Relaxed structures: amorphous SiO2/HfO2 with an oxide layer of 75% Li and 25% Bi

Each slab has the added oxide between SiO2 below and HfO2 above. Learned potentials melted, quenched and relaxed it. DFT then relaxed only its middle, for up to 12 steps.

A slab (Bi2Hf24Li6O102Si24), relaxed in r2SCAN:
158
Lattice="10.5 0 0 0 10.5 0 0 0 28" pbc="T T F"
O 1.267 0.123 5.365
O 2.345 2.781 5.537
O 0.49 7.967 5.47
O 6.557 0.323 5.56
O 9.202 10.196 5.606
O 3.813 0.568 5.677
O 9.549 5.747 5.858
Si 0.176 9.542 5.937
Si 2.338 1.19 5.995
O 1.743 5.409 6.022
O 5.148 8.707 5.966
O 7.135 4.186 6.183
Si 5.132 10.328 6.222
O 4.388 4.452 6.25
Si 0.481 6.482 6.255
O 7.004 6.656 6.279
Si 2.765 4.144 6.392
Si 7.849 10.387 6.49
Si 8.097 5.47 6.559
Si 6.256 7.944 6.897
Si 5.749 4.013 7.074
O 7.51 8.94 7.161
O 1.971 1.234 7.578
O 5.652 2.505 7.628
O 0.181 9.492 7.551
O 5.297 0.058 7.848
O 7.8 0.941 7.752
O 0.517 6.892 7.829
O 2.685 3.723 7.962
O 8.501 5.274 8.134
O 5.387 7.601 8.228
Si 6.307 1.23 8.399
O 5.978 4.854 8.464
Si 0.326 8.301 8.62
Si 2.272 2.344 8.708
Si 7.298 5.516 9.331
O 7.711 7.165 9.405
O 0.956 2.838 9.543
O 1.649 8.208 9.592
O 9.7 8.65 9.728
O 3.316 1.817 9.828
Si 5.18 7.269 9.827
O 6.438 1.439 9.949
O 1.38 5.524 9.908
O 3.686 6.614 9.91
Li 4.67 4.73 10.186
Si 2.161 6.879 10.36
O 8.024 4.566 10.464
O 5.999 6.014 10.466
Si 8.586 7.852 10.549
Si 1.17 4.078 10.569
O 5.263 8.503 10.901
Si 3.329 2.274 11.411
O 2.535 3.713 11.424
Si 6.206 1.67 11.521
O 10.405 4.177 11.542
O 9.265 6.675 11.471
Si 9.022 5.054 11.61
O 7.762 8.832 11.563
O 4.887 2.628 11.71
O 2.039 6.92 11.967
Si 6.23 9.157 12.03
O 5.856 0.219 12.128
O 7.481 2.305 12.183
O 2.704 1.208 12.394
O 8.639 4.852 13.149
O 2.567 9.19 13.057
Si 1.784 7.801 13.334
Si 2.237 0.216 13.621
Li 9.179 6.856 13.55
O 6.05 8.721 13.623
Bi 8.758 2.762 13.713
O 0.25 7.862 13.714
O 0.722 0.426 14.036
Bi 1.269 5.16 14.524
O 2.581 6.957 14.543
Li 4.17 9.035 14.575
Li 10.102 9.431 14.583
O 8.018 7.445 14.836
Si 7.224 8.841 14.819
O 8.069 10.221 14.759
O 3.276 0.25 14.855
O 2.499 3.618 14.909
O 7.338 3.31 15.003
Li 0.533 1.668 15.324
Li 5.754 2.214 15.325
O 6.699 8.909 16.398
O 9.438 1.851 16.463
O 9.36 5.265 16.517
O 4.126 8.775 16.531
O 4.227 1.941 16.614
O 1.479 5.489 16.598
O 4.004 5.361 16.708
O 9.311 8.846 16.736
O 1.617 8.89 16.689
O 6.869 1.727 16.825
O 1.658 1.782 16.754
O 6.856 5.354 16.793
Hf 2.95 0.08 16.91
Hf 8.237 0.149 16.949
Hf 2.984 3.538 16.936
Hf 8.055 3.614 16.941
Hf 8.227 6.969 16.906
Hf 2.922 7.141 16.968
Hf 0.275 1.855 18.219
Hf 0.212 5.303 18.204
Hf 5.445 5.359 18.206
Hf 5.526 8.831 18.162
Hf 0.273 8.852 18.193
Hf 5.495 1.837 18.259
O 4.395 0.066 18.364
O 9.659 0.16 18.416
O 9.613 3.565 18.39
O 9.655 7.022 18.394
O 4.373 7.142 18.45
O 4.401 3.593 18.483
O 1.672 3.646 18.581
O 6.907 3.566 18.646
O 1.686 7.081 18.619
O 6.942 7.22 18.56
O 6.96 10.441 18.617
O 1.68 0.075 18.653
O 0.54 1.839 20.309
O 5.787 1.845 20.314
O 0.532 5.343 20.312
O 5.784 5.339 20.299
O 0.533 8.833 20.314
O 5.787 8.834 20.307
O 3.064 1.837 20.508
O 8.313 1.841 20.502
O 3.058 5.338 20.501
O 8.311 5.341 20.511
O 3.062 8.837 20.502
O 8.312 8.842 20.515
Hf 1.949 0.087 20.793
Hf 7.2 0.091 20.798
Hf 1.948 3.588 20.792
Hf 7.197 3.591 20.792
Hf 1.944 7.088 20.796
Hf 7.199 7.09 20.793
Hf 4.533 1.838 21.897
Hf 9.784 1.841 21.891
Hf 4.534 5.338 21.884
Hf 9.782 5.34 21.9
Hf 4.533 8.835 21.89
Hf 9.785 8.839 21.901
O 0.578 0.09 22.264
O 3.386 0.086 22.32
O 5.826 0.087 22.265
O 8.637 0.097 22.326
O 0.577 3.591 22.264
O 3.386 3.589 22.318
O 5.827 3.595 22.265
O 8.635 3.588 22.321
O 0.576 7.09 22.274
O 3.386 7.088 22.317
O 5.826 7.085 22.26
O 8.634 7.091 22.326

A slab (Bi2Hf24Li6O102Si24), relaxed in r2SCAN:
158
Lattice="10.5 0 0 0 10.5 0 0 0 28" pbc="T T F"
O 7.506 3.908 5.109
O 5.923 6.235 5.299
O 10.264 2.8 5.386
Si 8.931 3.667 5.895
O 4.933 3.802 5.942
Si 6.281 4.722 5.87
O 3.517 6.931 5.928
O 5.306 8.948 5.941
O 1.143 0.468 6.017
O 2.437 2.69 6.023
O 4.754 1.205 6.234
O 9.44 5.187 6.205
Si 5.055 7.336 6.164
Si 0.943 2.064 6.302
O 1.452 8.335 6.423
Si 3.985 2.627 6.571
O 1.377 5.684 6.748
Si 2.263 7.018 6.931
Si 4.836 10.209 6.899
Si 1.723 9.815 7.002
O 8.547 2.899 7.278
O 3.308 9.922 7.327
O 6.855 5.044 7.359
Si 10.419 5.594 7.426
O 5.298 7.05 7.752
O 0.447 2.175 7.872
O 3.798 2.827 8.176
O 10.167 6.987 8.203
O 5.816 10.239 8.205
Si 6.586 6.3 8.344
O 7.691 7.498 8.409
O 1.031 9.946 8.423
Si 9.658 3 8.457
O 2.628 7.058 8.511
O 10.247 4.505 8.609
Si 9.083 7.571 9.263
O 9.45 9.09 9.667
Si 3.799 2.484 9.752
O 6.33 5.651 9.754
Si 5.197 10.141 9.766
O 9.213 2.565 9.929
Si 2.844 7.809 9.892
O 4.093 8.895 9.932
Si 0.451 9.653 9.867
O 4.53 1.075 9.97
O 2.342 2.261 10.434
O 4.559 3.712 10.441
O 1.473 8.514 10.431
O 9.133 6.77 10.67
O 0.434 0.442 10.822
Si 5.894 4.53 10.828
O 7.07 3.437 10.988
O 6.221 10.016 11.035
O 3.099 6.723 11.051
Si 8.614 3.156 11.334
Si 1.736 1.18 11.499
O 9.356 4.505 11.848
O 2.704 0.009 11.997
Si 9.661 6.065 12.03
Li 3.448 8.778 11.984
O 5.673 5.41 12.117
O 0.75 6.236 12.345
O 8.81 2.111 12.537
Si 2.407 6.27 12.49
Si 6.164 9.902 12.685
O 1.253 2.003 12.829
O 3.082 4.894 12.998
O 7.255 8.748 13.045
O 4.721 9.359 13.142
O 8.837 6.694 13.34
O 2.859 7.429 13.512
O 6.451 0.711 13.63
O 6.042 3.303 13.893
Hf 5.02 4.98 13.91
Li 2.478 3.329 14.025
Si 7.534 7.493 14.036
O 3.984 1.609 14.144
Bi 10.115 1.645 14.066
Li 4.656 7.876 14.213
Bi 2.947 10.244 14.228
Si 5.566 1.853 14.442
O 6.186 6.656 14.396
Li 10.026 7.655 14.809
O 0.534 3.201 15.15
O 3.897 4.197 15.381
Li 2.314 7.322 15.352
O 8.186 8.096 15.413
O 0.903 8.639 15.46
O 3.883 8.738 15.603
O 5.683 1.88 16.095
O 1.971 5.658 16.78
Hf 4.598 3.388 17.012
Hf 0.839 3.971 16.954
O 9.507 10.378 17.047
O 2.526 0.062 17.128
O 6.154 4.623 17.124
O 9.5 4.818 17.111
Hf 8.023 8.883 17.296
Hf 0.81 9.226 17.281
O 6.119 9.727 17.275
O 2.607 3.011 17.47
Li 7.848 3.786 17.544
Hf 4.1 8.995 17.504
O 9.886 7.893 17.892
O 4.581 7.144 18.044
O 7.517 7.202 18.214
O 2.263 8.092 18.164
O 7.727 2.033 18.32
O 0.424 2.352 18.282
Hf 6.13 0.816 18.608
Hf 2.475 1.348 18.639
O 4.54 2.033 18.608
Hf 6.049 5.876 18.624
Hf 9.394 6.069 18.613
Hf 2.653 6.172 18.555
Hf 9.459 1.078 18.699
O 4.22 4.845 19.052
O 0.81 5.197 19.077
O 7.876 10.065 19.147
O 0.78 10.403 19.14
O 7.816 4.876 19.204
O 4.285 10.153 19.179
O 2.543 0.881 20.779
O 6.044 0.885 20.779
O 9.544 0.88 20.78
O 2.542 6.129 20.763
O 6.04 6.133 20.762
O 9.546 6.129 20.766
O 2.543 3.599 20.963
O 6.045 3.604 20.966
O 9.547 3.6 20.961
O 2.542 8.854 20.97
O 6.044 8.858 20.973
O 9.542 8.854 20.97
Hf 0.795 4.716 21.245
Hf 4.293 4.715 21.244
Hf 7.797 4.716 21.242
Hf 0.793 9.968 21.262
Hf 4.293 9.968 21.261
Hf 7.794 9.97 21.263
Hf 2.544 2.131 22.361
Hf 6.045 2.134 22.36
Hf 9.546 2.134 22.36
Hf 2.542 7.375 22.352
Hf 6.043 7.376 22.352
Hf 9.543 7.377 22.353
O 0.797 0.835 22.737
O 4.294 0.834 22.736
O 7.794 0.836 22.738
O 0.796 6.08 22.721
O 4.292 6.079 22.72
O 7.792 6.081 22.716
O 0.793 3.278 22.779
O 4.293 3.277 22.777
O 7.797 3.279 22.776
O 0.791 8.522 22.783
O 4.291 8.52 22.781
O 7.794 8.522 22.785

A slab (Bi2Hf24Li6O102Si24), relaxed in r2SCAN:
158
Lattice="10.5 0 0 0 10.5 0 0 0 28" pbc="T T F"
O 0.204 5.249 5.174
O 2.096 7.242 5.307
O 9.776 2.42 5.429
O 10 7.893 5.53
O 7.37 8.236 5.512
O 7.091 1.838 5.574
O 4.869 7.239 5.643
O 8.949 10.359 5.638
Si 0.604 6.722 5.795
Si 10.411 3.842 6.011
Si 8.625 1.405 6.061
Si 8.78 8.806 6.111
O 4.255 3.054 6.179
Si 3.409 7.758 6.152
O 3.461 9.398 6.176
Si 6.324 7.329 6.365
Si 5.748 2.313 6.462
O 1.421 3.504 6.594
O 7.015 5.874 6.554
O 9.135 4.276 6.924
O 5.224 0.851 6.983
Si 2.862 2.906 7.101
Si 3.783 0.12 7.208
O 2.651 1.291 7.17
O 6.499 3.457 7.334
Si 7.624 4.631 7.378
O 0.657 6.54 7.412
O 3.221 7.095 7.63
O 8.755 1.414 7.704
O 6.136 8.044 7.829
O 8.639 8.682 7.759
Si 1.826 6.92 8.453
O 3.176 3.6 8.559
Si 7.291 8.768 8.719
O 3.758 9.966 8.669
O 7.843 4.937 8.942
O 7.026 10.352 8.966
Si 8.111 1.123 9.149
O 1.703 8.291 9.312
O 1.825 5.614 9.461
O 0.803 2.956 9.66
Si 2.062 4.005 9.687
O 1.534 0.386 9.75
O 7.347 2.378 9.773
Si 2.565 9.624 9.752
O 9.463 0.882 10.045
O 7.37 7.999 10.087
Si 0.461 1.456 10.305
Si 7.315 3.995 10.253
Li 4.434 5.26 10.48
O 5.849 4.339 10.66
O 2.812 3.897 11.108
O 3.33 9.479 11.151
O 8.295 4.036 11.601
Bi 4.886 0.418 11.687
Si 7.276 8.195 11.685
O 0.653 1.64 11.898
O 8.855 8.3 12.075
O 6.377 9.471 12.139
O 6.564 6.824 12.17
Li 9.946 4.735 12.341
O 3.996 5.772 12.371
Si 2.922 4.516 12.638
O 1.408 4.936 13.077
Si 5.474 6.072 13.088
Si 10.446 1.181 13.3
O 0.029 10.048 13.334
Si 9.674 8.649 13.438
O 3.92 0.168 13.523
O 8.995 1.796 13.47
O 6.077 2.03 13.544
Hf 7.653 3.287 13.491
O 3.618 3.439 13.594
Li 2.825 1.714 13.825
O 6.047 4.737 13.763
O 0.248 7.495 13.818
Li 2.614 9.201 14.014
O 5.129 7.115 14.294
O 1.006 1.79 14.376
O 9.239 4.747 14.363
O 8.47 8.805 14.502
Hf 0.671 5.794 14.844
Bi 5.515 9.875 14.887
Hf 5.03 2.897 15.129
O 2.547 6.123 15.416
O 7.164 3.405 15.543
O 3.642 8.933 15.672
O 3.082 2.22 15.771
Si 1.472 2.322 15.88
Hf 4.389 6.35 15.957
O 5.548 1.137 16.187
O 0.933 3.889 16.161
Hf 8.282 4.925 16.214
O 9.857 6.561 16.33
Hf 8.404 8.214 16.376
O 4.811 4.46 16.594
O 6.982 6.472 16.563
O 0.683 1.409 16.944
O 6.672 9.16 16.887
O 9.802 9.348 17.128
Si 3.364 8.808 17.313
O 4.462 7.514 17.595
O 1.918 8.154 17.593
O 9.105 4.173 17.8
O 3.878 10.134 18.041
Hf 6.105 0.485 18.097
O 8.041 0.889 18.209
Hf 0.671 4.043 18.283
Hf 9.98 0.6 18.407
O 2.685 3.954 18.431
O 8.44 7.569 18.441
Hf 0.089 7.772 18.449
Hf 6.448 7.536 18.55
Hf 4.573 4.062 18.7
O 5.535 2.336 19.006
O 0.542 5.872 19.12
O 5.802 5.681 19.182
O 0.328 2.338 19.264
O 6.071 9.34 19.3
O 0.458 9.537 19.306
Li 3.052 0.388 19.509
Li 8.31 4.015 19.494
O 4.396 0.598 20.871
O 9.648 0.599 20.87
O 4.396 4.098 20.873
O 9.647 4.097 20.867
O 4.397 7.597 20.869
O 9.646 7.603 20.869
O 1.675 0.602 21.064
O 6.925 0.595 21.07
O 1.675 4.101 21.066
O 6.923 4.094 21.066
O 1.674 7.603 21.062
O 6.924 7.599 21.068
Hf 0.561 5.852 21.35
Hf 5.809 2.345 21.356
Hf 0.561 2.351 21.353
Hf 5.81 5.846 21.355
Hf 5.81 9.347 21.356
Hf 0.558 9.352 21.351
Hf 3.144 0.599 22.456
Hf 8.398 0.597 22.458
Hf 3.146 4.1 22.457
Hf 8.397 4.096 22.453
Hf 3.144 7.601 22.453
Hf 8.397 7.6 22.456
O 4.441 2.347 22.83
O 9.692 2.351 22.826
O 4.443 5.851 22.829
O 9.693 5.852 22.823
O 4.435 9.347 22.823
O 9.688 9.352 22.825
O 7.25 2.348 22.883
O 1.999 2.352 22.882
O 7.252 5.846 22.878
O 2.001 5.852 22.877
O 7.246 9.348 22.889
O 1.994 9.351 22.88

A slab (Bi2Hf24Li6O102Si24), relaxed in r2SCAN:
158
Lattice="10.5 0 0 0 10.5 0 0 0 28" pbc="T T F"
O 7.592 0.254 5.312
O 5.003 0.852 5.302
O 8.409 8.034 5.317
O 10.147 10.115 5.538
O 2.281 0.068 5.588
O 7.334 5.437 5.689
O 4.732 4.597 5.752
Si 8.635 9.6 5.839
O 6.743 2.852 5.857
Si 6.46 1.243 5.972
O 2.041 4.934 6.025
Si 3.574 0.929 6.1
O 3.147 2.494 6.055
O 9.927 5.965 6.122
Si 8.407 6.592 6.147
Si 6.264 4.363 6.307
Si 3.355 4.049 6.44
Si 0.918 10.482 6.486
Si 0.693 5.272 6.893
O 0.814 1.424 7.209
O 8.428 9.501 7.449
O 3.861 0.274 7.576
O 6.341 0.931 7.565
O 0.218 3.897 7.558
O 7.872 6.981 7.64
O 0.94 9.397 7.69
O 5.873 8.886 7.755
O 6.105 4.55 7.939
O 3.555 4.084 8.066
O 1.153 6.205 8.121
Si 7.405 8.448 8.144
Si 5.293 10.36 8.217
Si 0.314 2.493 8.299
O 9.287 2.164 8.692
Si 4.897 4.13 8.979
Si 0.81 9.362 9.291
O 1.264 2.617 9.629
O 10.28 0.014 9.698
Si 0.759 6.479 9.694
O 0.132 7.965 9.7
O 7.404 8.301 9.736
O 5.307 10.481 9.82
O 5.414 2.907 9.894
Si 9.244 1.188 10.007
O 4.518 5.252 10.09
O 2.221 9.603 10.071
O 7.822 0.549 10.268
O 2.21 6.525 10.445
O 10.106 5.6 10.48
O 4.774 7.718 10.584
Si 3.77 6.44 10.905
Si 6.369 7.863 10.9
Si 6.429 0.187 10.966
Si 1 2.296 11.211
O 9.899 1.967 11.295
Si 6.024 3.055 11.425
O 7.466 3.813 11.415
O 6.884 6.506 11.568
O 2.004 1.147 11.72
Si 2.129 10.012 11.667
Hf 8.62 5.419 11.843
O 6.485 9.273 11.81
O 6.119 1.453 11.904
O 0.729 9.373 12.127
O 1.313 3.562 12.207
O 4.999 3.594 12.521
O 3.732 6.208 12.507
O 3.362 9.59 12.601
Li 3.297 4.31 12.701
Li 5.59 5.338 13.006
O 8.941 7.154 12.974
Li 5.12 1.812 13.483
O 9.936 4.894 13.515
Hf 9.903 8.881 13.469
Si 0.703 3.876 13.723
Bi 4.812 8.595 13.74
Li 2.176 6.749 13.792
O 9.241 0.135 13.967
O 7.24 5.096 14.108
O 5.553 10.446 14.301
O 2.051 4.635 14.365
O 0.972 8.157 14.518
O 0.318 2.605 14.565
Hf 8.752 6.226 14.91
O 6.049 2.214 15.12
O 4.554 4.645 15.339
O 8.986 8.195 15.389
Si 5.963 0.687 15.678
Bi 9.556 1.285 15.706
O 4.045 8.355 15.684
Hf 6.477 4.091 15.759
Si 2.996 4.575 15.769
O 10.255 6.12 16.23
O 7.334 0.177 16.403
Hf 0.312 8.182 16.402
O 8.242 2.991 16.476
O 2.596 5.943 16.538
O 2.65 3.228 16.631
O 7.724 5.714 16.664
O 4.772 0.531 16.792
O 1.899 9.464 17.081
Li 4.289 2.256 17.434
Hf 4.067 9.198 17.386
O 9.818 9.646 17.516
O 5.866 3.374 17.651
O 5.946 8.705 17.964
Hf 9.373 5.952 18.087
Hf 7.751 9.572 18.125
O 0.298 1.582 18.165
O 0.506 7.342 18.293
Hf 7.544 2.769 18.366
Hf 1.675 3.002 18.431
O 0.556 4.676 18.407
Hf 2.172 6.183 18.463
Hf 1.048 10.321 18.622
Li 6.471 6.972 18.803
O 8.37 7.701 18.827
O 8.101 0.898 18.93
O 2.78 0.993 18.855
O 3.289 7.866 18.854
O 3.118 4.443 18.98
O 8.42 4.423 18.981
O 1.836 2.701 20.551
O 7.085 2.704 20.562
O 1.833 6.205 20.555
O 7.08 6.207 20.568
O 1.832 9.696 20.551
O 7.079 9.7 20.564
O 4.363 6.2 20.749
O 4.365 2.7 20.752
O 9.612 2.702 20.756
O 9.609 6.202 20.756
O 4.361 9.698 20.757
O 9.608 9.697 20.76
Hf 3.251 0.949 21.034
Hf 8.5 0.95 21.046
Hf 3.249 4.449 21.034
Hf 8.497 4.45 21.049
Hf 3.246 7.948 21.037
Hf 8.493 7.95 21.05
Hf 0.59 2.698 22.139
Hf 5.834 2.699 22.146
Hf 0.584 6.198 22.142
Hf 5.829 6.199 22.149
Hf 0.588 9.696 22.141
Hf 5.833 9.698 22.149
O 1.882 0.946 22.505
O 7.129 0.951 22.517
O 1.883 4.445 22.508
O 7.129 4.447 22.523
O 1.883 7.951 22.515
O 7.129 7.954 22.529
O 9.943 0.95 22.569
O 4.687 0.95 22.568
O 4.686 4.452 22.566
O 9.942 4.452 22.57
O 4.686 7.946 22.568
O 9.94 7.947 22.573

A slab (Bi2Hf24Li6O102Si24), relaxed in r2SCAN:
158
Lattice="10.5 0 0 0 10.5 0 0 0 28" pbc="T T F"
O 1.678 7.81 5.094
O 2.26 10.498 5.327
O 1.025 2.388 5.537
O 1.518 5.007 5.592
O 9.948 6.637 5.559
O 4.038 8.484 5.746
O 7.526 5.428 5.865
Si 1.042 6.544 5.876
Si 2.509 8.99 5.852
Si 2.102 1.363 6.202
O 3.497 2.172 6.192
O 5.216 6.1 6.227
O 5.747 3.474 6.267
Si 0.705 3.779 6.312
O 9.637 4.157 6.285
O 5.687 0.768 6.352
Si 9.001 5.64 6.414
Si 6.244 4.941 6.713
Si 4.978 2.168 6.807
Si 4.938 7.596 6.755
O 6.199 8.6 7.027
O 2.074 9.091 7.405
O 1.365 6.654 7.475
Si 6.011 10.142 7.493
O 1.629 1.094 7.751
O 0.963 3.523 7.914
O 8.922 6.267 7.906
O 4.189 7.248 8.123
O 7.383 0.137 8.161
O 9.574 1.588 8.21
O 6.573 4.87 8.32
O 4.911 2.234 8.45
Si 1.471 7.997 8.4
O 4.709 10.22 8.519
Si 0.591 2.062 8.554
O 10.448 8.305 8.827
Si 8.236 1.189 9.029
Si 6.051 3.386 9.133
Si 9.339 7.168 9.22
O 7.427 2.549 9.363
Si 3.861 7.256 9.7
O 2.319 7.74 9.737
O 8.275 8.179 10.017
O 0.733 2.145 10.14
Si 4.589 10.003 10.121
O 8.705 0.391 10.379
O 3.995 5.835 10.42
O 9.81 6.146 10.366
O 4.87 8.347 10.374
Li 2.6 1.525 10.497
O 5.524 3.779 10.592
O 3.232 10.471 10.668
O 5.918 0.254 10.759
Si 8.769 9.4 11.039
O 0.831 4.458 11.524
Si 4.842 4.957 11.522
Li 6.323 7.651 11.491
Si 0.71 2.851 11.65
O 10.221 9.178 11.703
Si 10.479 5.81 11.832
O 2.13 2.254 12.107
O 5.918 5.949 12.218
O 1.031 6.983 12.249
O 7.579 9.349 12.192
Si 6.302 10.411 12.3
Li 8.063 2.442 12.354
O 9.94 2.483 12.566
O 3.952 4.305 12.698
Si 0.827 8.513 12.749
O 2.282 9.197 12.833
O 5.071 9.545 12.847
Li 7.569 5.269 12.957
O 9.406 5.633 13.01
O 6.686 1.223 13.13
Si 3.626 9.617 13.655
Hf 3.109 2.621 13.782
O 7.603 3.655 13.83
Li 4.628 5.98 13.762
O 3.504 0.647 14.185
O 0.204 8.622 14.237
Bi 9.852 3.525 14.65
O 1.567 3.171 14.707
O 3.96 8.375 14.668
Hf 6.689 2.296 14.886
O 4.727 3.171 15.03
Bi 9.203 7.934 15.415
O 8.552 1.84 15.629
O 5.013 5.777 15.62
O 6.338 0.641 16.056
Si 4.78 4.289 16.251
Hf 4.581 7.636 16.401
O 10.477 7.156 16.833
O 9.42 9.508 16.835
O 6.205 3.726 16.871
O 10.496 4.298 17.018
O 6.273 8.782 16.999
O 3.365 4.278 17.085
O 2.829 6.934 17.056
O 3.5 9.325 17.197
Hf 8.078 0.522 17.27
Hf 4.984 0.183 17.548
Hf 1.322 5.764 17.517
O 3.668 1.564 17.796
Li 1.926 0.524 17.99
O 8.81 2.018 18.257
O 6.464 1.263 18.485
O 4.894 7.155 18.52
O 1.286 2.082 18.712
Hf 10.214 3.282 18.744
O 8.374 7.183 18.654
Hf 9.972 8.356 18.668
Hf 3.059 3.14 18.792
Hf 6.779 3.214 18.817
Hf 2.921 8.229 18.827
Hf 6.639 8.097 18.884
O 1.175 7.099 19.026
O 1.502 4.562 19.21
O 1.408 9.605 19.16
O 8.332 9.725 19.152
O 4.947 3.996 19.298
O 8.386 4.329 19.303
O 4.962 9.646 19.308
O 3.148 3.212 20.912
O 6.65 3.212 20.914
O 10.151 3.214 20.916
O 3.15 8.462 20.901
O 6.647 8.465 20.902
O 10.15 8.468 20.9
O 3.149 0.488 21.096
O 6.649 0.489 21.099
O 10.149 0.493 21.097
O 3.15 5.736 21.107
O 6.651 5.737 21.105
O 10.15 5.739 21.096
Hf 1.399 4.622 21.396
Hf 4.9 4.622 21.397
Hf 8.4 4.621 21.398
Hf 1.399 9.874 21.383
Hf 4.898 9.873 21.382
Hf 8.399 9.875 21.382
Hf 3.15 1.954 22.492
Hf 6.649 1.954 22.494
Hf 10.15 1.955 22.495
Hf 3.15 7.211 22.488
Hf 6.651 7.211 22.488
Hf 10.15 7.209 22.483
O 1.399 0.805 22.914
O 4.898 0.806 22.912
O 8.399 0.806 22.916
O 1.401 3.248 22.868
O 4.898 3.248 22.867
O 8.398 3.248 22.87
O 1.395 6.06 22.918
O 4.9 6.061 22.921
O 8.403 6.062 22.918
O 1.398 8.5 22.854
O 4.897 8.502 22.855
O 8.396 8.501 22.851

A slab (Bi2Hf24Li6O102Si24), relaxed in r2SCAN:
158
Lattice="10.5 0 0 0 10.5 0 0 0 28" pbc="T T F"
O 8.34 2.939 5.156
O 9.342 5.638 5.395
O 2.795 9.296 5.586
O 4.373 0.968 5.744
O 0.24 7.899 5.72
O 0.444 3.66 5.754
Si 9.357 4.074 5.842
O 2.63 5.498 5.86
O 7.881 7.636 6.116
O 5.598 9.187 6.166
O 5.832 3.13 6.284
Si 9.432 7.019 6.263
Si 4.148 9.952 6.291
O 2.979 3.093 6.361
Si 1.805 4.212 6.486
O 5.072 6.774 6.454
Si 1.552 8.604 6.459
Si 4.413 2.364 6.592
Si 7.42 2.819 6.564
Si 6.339 7.835 6.73
Si 3.541 6.37 6.909
O 8.438 3.956 7.24
O 2.469 7.542 7.323
O 0.802 9.751 7.322
O 7.462 1.465 7.497
O 9.897 6.681 7.803
O 1.189 4.68 7.943
O 3.784 10.035 7.884
O 4.423 2.023 8.181
O 3.766 5.393 8.183
O 6.7 7.83 8.308
O 9.77 1.144 8.548
Si 0.62 0.262 8.562
O 1.883 1.278 8.562
Si 3.447 0.871 8.745
Si 0.252 5.694 8.804
Si 8.202 1.289 8.952
O 7.749 2.702 9.639
O 9.668 4.85 9.682
O 5.898 5.699 9.661
Si 4.293 5.422 9.759
Si 6.66 7.144 9.76
O 0.582 9.762 9.814
O 1.112 6.402 10.01
O 7.849 0.153 10.059
O 3.795 0.407 10.203
O 8.134 6.872 10.324
O 4.02 3.946 10.454
O 3.808 6.675 10.746
O 5.911 8.123 10.81
Si 8.896 5.574 10.907
Si 7.549 3.001 11.208
Si 0.53 9.644 11.402
O 7.905 4.513 11.608
Si 3.305 0.152 11.691
Si 8.168 0.324 11.69
O 6.024 2.716 11.687
Si 0.982 6.591 11.673
Si 4.622 7.764 11.718
Si 4.456 3.084 11.792
O 1.698 0.179 11.943
O 8.507 1.922 11.937
O 0.962 8.206 11.895
O 9.933 6.095 12.031
O 9.577 10.025 11.984
O 3.872 9.186 12.107
O 3.856 1.565 12.331
O 1.936 5.957 12.743
O 7.008 10.41 12.678
O 4.041 3.911 13.07
O 4.988 7.026 13.123
Li 5.658 1.015 13.495
Li 3.606 5.668 13.497
O 7.539 7.265 14.03
Li 9.214 6.346 14.066
Si 6.023 7.045 14.48
Li 1.44 5.762 14.623
O 9.563 0.814 14.652
Hf 3.162 3.055 14.728
Bi 8.178 9.549 14.726
Bi 0.951 0.027 14.768
O 1.422 2.21 14.804
Li 10.027 2.886 14.833
O 10.285 4.912 15.023
O 10.053 8.538 15.037
O 4.623 1.69 15.052
O 3.127 4.95 15.295
O 5.731 5.686 15.323
O 5.527 8.301 15.417
O 0.962 6.801 16.845
O 3.434 3.135 16.896
Hf 4.621 5.02 16.866
Hf 10.077 5.131 16.905
O 8.805 6.739 16.945
O 8.617 9.827 16.902
O 0.744 10.194 16.884
O 3.423 10.199 16.911
Hf 4.7 1.445 17.049
O 9.148 3.273 16.989
O 3.821 6.831 17.126
Hf 10.182 8.412 17.161
Hf 4.774 8.688 17.241
O 6.116 2.748 17.421
O 5.967 10.454 17.43
Li 9.964 1.401 17.469
O 6.365 5.189 18.037
O 1.106 4.763 18.265
Hf 7.745 3.281 18.378
Hf 2.255 6.723 18.45
O 6.351 8.222 18.429
O 1.084 1.592 18.549
Hf 7.586 6.639 18.537
Hf 7.575 10.023 18.519
Hf 2.099 10.275 18.483
Hf 2.256 3.171 18.591
O 1.087 8.471 18.714
O 3.665 1.443 18.944
O 8.467 1.399 18.904
O 3.589 4.947 18.914
O 8.844 4.993 18.986
O 8.894 8.426 18.99
O 3.575 8.526 18.979
O 2.411 3.203 20.624
O 7.662 3.202 20.614
O 2.412 6.702 20.625
O 7.663 6.702 20.614
O 2.411 10.204 20.625
O 7.662 10.203 20.615
O 4.936 3.198 20.819
O 10.189 3.199 20.814
O 4.937 6.697 20.817
O 10.19 6.7 20.812
O 4.936 10.198 20.819
O 10.188 10.198 20.816
Hf 3.823 1.449 21.111
Hf 9.076 1.448 21.099
Hf 3.823 4.948 21.111
Hf 9.075 4.949 21.099
Hf 3.825 8.448 21.109
Hf 9.076 8.448 21.099
Hf 1.158 3.198 22.207
Hf 6.413 3.197 22.201
Hf 1.158 6.698 22.206
Hf 6.412 6.697 22.2
Hf 1.159 10.197 22.207
Hf 6.413 10.197 22.201
O 0.012 1.448 22.627
O 5.266 1.447 22.632
O 2.453 1.451 22.584
O 7.706 1.451 22.571
O 0.011 4.949 22.628
O 2.453 4.948 22.582
O 5.265 4.948 22.632
O 7.705 4.95 22.569
O 0.011 8.447 22.629
O 5.265 8.447 22.632
O 7.705 8.45 22.569
O 2.453 8.45 22.581
